Relaxed crystal structures

CuNb2Se4 (P3m1), relaxed in r2SCAN+rVV10:
{"group": "P3m1", "cell": {"a": 3.511, "c": 13.301}, "sites": [["Cu", "1a", 0, 0, 0], ["Nb", "1a", 0, 0, 0.2233], ["Nb", "1b", "1/3", "2/3", 0.7034], ["Se", "1a", 0, 0, 0.5821], ["Se", "1a", 0, 0, 0.8271], ["Se", "1b", "1/3", "2/3", 0.097], ["Se", "1b", "1/3", "2/3", 0.3457]]}

CuNb3Se6 (P6322), relaxed in r2SCAN+rVV10:
{"group": "P6_322", "cell": {"a": 6.046, "c": 12.644}, "sites": [["Cu", "2c", "1/3", "2/3", 0.25], ["Nb", "2a", 0, 0, 0], ["Nb", "4f", "1/3", "2/3", 1.0018], ["Se", "12i", 0.3346, 0.0084, 0.3692]]}

CuZr2NbSe6 (R-3), relaxed in r2SCAN+rVV10:
{"group": "R-3", "cell": {"a": 6.364, "c": 18.555}, "sites": [["Nb", "3a", 0, 0, 0], ["Cu", "3b", 0, 0, 0.5], ["Zr", "6c", 0, 0, 0.3336], ["Se", "18f", 0.3279, 0.0026, 0.0879]]}

CuNb3Se6 (P-62m), relaxed in r2SCAN+rVV10:
{"group": "P-62m", "cell": {"a": 6.015, "c": 6.747}, "sites": [["Nb", "1a", 0, 0, 0], ["Nb", "2c", "1/3", "2/3", 0], ["Cu", "1b", 0, 0, 0.5], ["Se", "6i", 0.3352, 0, 0.2459]]}

LiCuNb2Se4 (Pnnm), relaxed in r2SCAN+rVV10:
{"group": "Pnnm", "cell": {"a": 13.074, "b": 6.113, "c": 3.53}, "sites": [["Cu", "2a", 0, 0, 0], ["Li", "2d", 0, 0.5, 0.5], ["Nb", "4g", 0.2483, 0.003, 0], ["Se", "4g", 0.1251, 0.3391, 0], ["Se", "4g", 0.3785, 0.3331, 0]]}

CuZrNb2Se6 (P63/mcm), relaxed in r2SCAN+rVV10:
{"group": "P6_3/mcm", "cell": {"a": 6.14, "c": 12.674}, "sites": [["Cu", "2b", 0, 0, 0], ["Zr", "2a", 0, 0, 0.25], ["Nb", "4c", "1/3", "2/3", 0.25], ["Se", "12k", 0.3449, 0, 0.1175]]}

CuNb2Se4 (Pnnm), relaxed in r2SCAN+rVV10:
{"group": "Pnnm", "cell": {"a": 12.642, "b": 6.065, "c": 3.524}, "sites": [["Cu", "2a", 0, 0, 0], ["Nb", "4g", 0.2481, -0.0055, 0], ["Se", "4g", 0.1212, 0.3368, 0], ["Se", "4g", 0.3816, 0.3205, 0]]}

CuNb3Se6 (P6322), relaxed in r2SCAN+rVV10:
{"group": "P6_322", "cell": {"a": 6.011, "c": 13.192}, "sites": [["Cu", "2c", "1/3", "2/3", 0.25], ["Nb", "6g", 0.3363, 0, 0], ["Se", "12i", 0.6671, -0.001, 0.1266]]}

CuTa2NbSe6 (P6322), no spin, relaxed in r2SCAN+rVV10:
{"group": "P6_322", "cell": {"a": 6.027, "c": 12.723}, "sites": [["Cu", "2c", "1/3", "2/3", 0.25], ["Nb", "2a", 0, 0, 0], ["Ta", "4f", "1/3", "2/3", 1.0018], ["Se", "12i", 0.3359, 0.0081, 0.3701]]}

CuTaNbSe4 (P2/m), relaxed in r2SCAN+rVV10:
{"group": "P2/m", "cell": {"a": 6.046, "b": 3.514, "c": 12.689, "beta": 89.7}, "sites": [["Cu", "1a", 0, 0, 0], ["Cu", "1h", 0.5, 0.5, 0.5], ["Nb", "2m", 0.9893, 0, 0.2479], ["Ta", "2n", 0.4984, 0.5, 0.2518], ["Se", "2m", 0.338, 0, 0.1227], ["Se", "2m", 0.3195, 0, 0.3796], ["Se", "2n", 0.834, 0.5, 0.3796], ["Se", "2n", 0.8195, 0.5, 0.1174]]}
